Relaxed structures: Ba2WMoO8

In Ba2WMoO8, one O atom in 16 (next to 1 W) was replaced by N or Cl. All runs used one cell of 24 atoms, in which the atoms and the lattice relaxed.

N substituting for O (next to 1 W) in Ba2WMoO8 (I-4), 1 in 16, spin-polarized, relaxed in HSE06:
24
Lattice="-2.8402 -2.8104 -6.3999 2.8176 2.8476 -6.4063 5.651 -5.6511 0.0264" pbc="T T T"
Ba -0.024 0.035 -12.794
O 3.475 -4.109 -11.808
O 2.126 -1.489 -11.797
Mo 5.621 -2.789 -9.587
Ba 2.813 0.024 -9.596
O 4.291 -3.432 -8.627
O 1.216 -2.082 -8.605
N 4.362 -6.316 -7.406
O 1.317 -4.947 -7.361
O 4.349 -0.644 -7.392
O 1.393 0.69 -7.35
W -0.003 -5.635 -6.387
Ba 2.814 -2.793 -6.403
W 0.072 0.014 -6.365
O 4.94 -4.35 -5.41
O 0.716 -1.341 -5.402
O 2.164 -4.342 -4.189
O 3.494 -1.272 -4.164
O 2.086 1.282 -4.212
O 3.481 -6.957 -4.127
Ba 5.616 -2.8 -3.202
Mo 2.789 0.021 -3.203
O 4.091 -4.969 -2.187
O 1.508 -0.669 -2.215

N substituting for O (next to 1 W) in Ba2WMoO8 (I-4), 1 in 16, spin-polarized, relaxed in PBEsol:
24
Lattice="-2.8106 -2.7709 -6.2922 2.8 2.8325 -6.3146 5.6025 -5.5954 0.0317" pbc="T T T"
O 3.483 -4.054 -11.591
O 2.079 -1.447 -11.591
Mo 5.579 -2.743 -9.432
Ba 2.797 0.047 -9.45
O 4.251 -3.425 -8.47
O 1.211 -1.994 -8.424
N 4.379 -6.291 -7.344
O 1.322 -4.855 -7.253
O 4.316 -0.662 -7.308
O 1.407 0.743 -7.261
W 0.003 -5.57 -6.276
Ba 2.804 -2.757 -6.295
W 0.086 0.019 -6.284
Ba 2.797 -8.353 -6.249
O 4.849 -4.302 -5.317
O 0.745 -1.331 -5.297
O 2.027 1.287 -4.178
O 3.491 -6.888 -4.073
O 2.11 -4.285 -4.138
O 3.497 -1.243 -4.111
Ba 5.569 -2.777 -3.153
Mo 2.756 0.042 -3.144
O 1.483 -0.691 -2.151
O 4.062 -4.876 -2.114

N substituting for O (next to 1 W) in Ba2WMoO8 (I-4), 1 in 16, spin-polarized, relaxed in r2SCAN:
24
Lattice="-2.8312 -2.8031 -6.3671 2.8171 2.8457 -6.3797 5.642 -5.6426 0.0249" pbc="T T T"
Ba 5.629 -5.597 -12.708
O 3.493 -4.095 -11.739
O 2.111 -1.483 -11.734
Ba 2.814 0.026 -9.552
Mo 5.617 -2.781 -9.544
O 4.283 -3.442 -8.579
O 1.219 -2.054 -8.547
N 4.386 -6.322 -7.398
O 4.351 -0.66 -7.375
O 1.322 -4.921 -7.335
O 1.407 0.709 -7.321
W 0.002 -5.623 -6.355
Ba 2.816 -2.785 -6.374
W 0.08 0.017 -6.337
O 4.911 -4.339 -5.383
O 0.729 -1.338 -5.361
O 2.147 -4.329 -4.183
O 3.505 -1.267 -4.159
O 2.058 1.282 -4.212
O 3.496 -6.949 -4.117
Ba 5.605 -2.798 -3.194
Mo 2.78 0.025 -3.188
O 4.09 -4.943 -2.16
O 1.503 -0.686 -2.189

Cl substituting for O (next to 1 W) in Ba2WMoO8 (I-4), 1 in 16, spin-polarized, relaxed in HSE06:
24
Lattice="-2.8903 -2.843 -6.4245 2.8133 2.9456 -6.4359 5.6657 -5.7505 0.0797" pbc="T T T"
O 1.979 -1.496 -11.851
O 3.444 -4.046 -11.838
Ba 2.731 0.033 -9.568
O 1.087 -2.144 -8.889
O 4.217 -3.376 -8.683
Cl 4.474 -6.295 -7.365
O 1.21 -4.971 -7.396
O 4.366 -0.657 -7.42
O 1.605 0.749 -7.229
Ba 2.796 -2.907 -6.416
Ba 8.442 -2.817 -6.35
W 0.454 0.292 -5.863
O 4.988 -4.134 -5.326
O 0.802 -1.365 -5.229
O 1.8 1.087 -4.45
O 2.153 -4.435 -4.208
O 3.449 -1.383 -4.219
O 3.433 -7.086 -4.074
Mo 2.701 -0.076 -3.336
Mo 2.774 -5.719 -3.174
Ba 5.523 -2.674 -3.24
O 4.073 -5.06 -2.18
O 1.531 -0.742 -2.23
W 2.811 -2.867 0.015

Cl substituting for O (next to 1 W) in Ba2WMoO8 (I-4), 1 in 16, spin-polarized, relaxed in PBEsol:
24
Lattice="-2.844 -2.8047 -6.3308 2.7729 2.9098 -6.3459 5.6146 -5.7114 0.0778" pbc="T T T"
O 3.432 -4.05 -11.651
O 1.911 -1.509 -11.629
Ba 2.746 0.038 -9.443
O 1.215 -2.107 -8.659
O 4.192 -3.402 -8.557
Cl 4.495 -6.232 -7.358
O 1.203 -4.92 -7.297
O 4.274 -0.714 -7.321
O 1.586 0.796 -7.14
Ba 2.735 -2.875 -6.372
Ba 2.804 -8.47 -6.252
W 5.534 0.041 -6.317
W 0.489 0.322 -5.767
O 4.853 -4.155 -5.273
O 0.722 -1.382 -5.228
O 1.689 1.057 -4.354
O 2.098 -4.376 -4.174
O 3.381 -1.387 -4.187
O 3.473 -7.02 -4.052
Ba 5.426 -2.689 -3.205
Mo 2.738 -0.051 -3.227
Mo 2.771 -5.66 -3.144
O 4.063 -4.969 -2.132
O 1.537 -0.756 -2.118

Cl substituting for O (next to 1 W) in Ba2WMoO8 (I-4), 1 in 16, spin-polarized, relaxed in r2SCAN:
24
Lattice="-2.8712 -2.8382 -6.3989 2.801 2.9299 -6.4083 5.651 -5.7464 0.0716" pbc="T T T"
O 3.452 -4.064 -11.781
O 1.944 -1.527 -11.778
Ba 2.749 0.018 -9.538
O 1.167 -2.148 -8.8
O 4.218 -3.398 -8.657
Cl 4.501 -6.284 -7.398
O 1.2 -4.966 -7.375
O 4.336 -0.705 -7.393
O 1.608 0.751 -7.2
Ba 2.758 -2.892 -6.431
W 5.589 0.053 -6.389
Ba 2.778 -8.563 -6.319
W 0.477 0.309 -5.826
O 4.932 -4.156 -5.329
O 0.754 -1.381 -5.243
O 1.741 1.067 -4.406
O 2.137 -4.413 -4.214
O 3.412 -1.388 -4.226
O 3.464 -7.072 -4.088
Mo 2.724 -0.071 -3.282
Mo 2.785 -5.703 -3.18
Ba 5.483 -2.688 -3.235
O 4.087 -5.028 -2.172
O 1.546 -0.77 -2.168
